Relaxed structures from a DFT study of gaseous WO2Br2; name: dibromodioxotungsten

They can include metastable forms and fragments. An ion may have rearranged or come apart. Learned potentials proposed many of the starting structures.

The neutral form of WO2Br2 (2 Br, 2 O and 1 W atoms, singlet), relaxed in ωB97X-D3(BJ):
5
pbc="F F F"
W 0.115 0.044 -0.036
O 1.365 -0.851 -0.73
O 0.66 1.635 0.094
Br -0.346 -0.809 2.153
Br -1.794 -0.019 -1.48

The cation of WO2Br2 (2 Br, 2 O and 1 W atoms, charge +1, doublet), relaxed in ωB97X-D3(BJ):
5
pbc="F F F"
W 0.057 0.031 -0.01
O 1.573 -0.401 -0.565
O 0.313 1.802 0.318
Br -0.423 -1.134 1.941
Br -1.52 -0.298 -1.684

The anion of WO2Br2 (2 Br, 2 O and 1 W atoms, charge -1, doublet), relaxed in ωB97X-D3(BJ):
5
pbc="F F F"
W 0.286 0.132 -0.074
O 1.605 -0.782 -0.701
O 0.625 1.809 0.13
Br -0.681 -0.898 1.995
Br -1.835 -0.26 -1.35
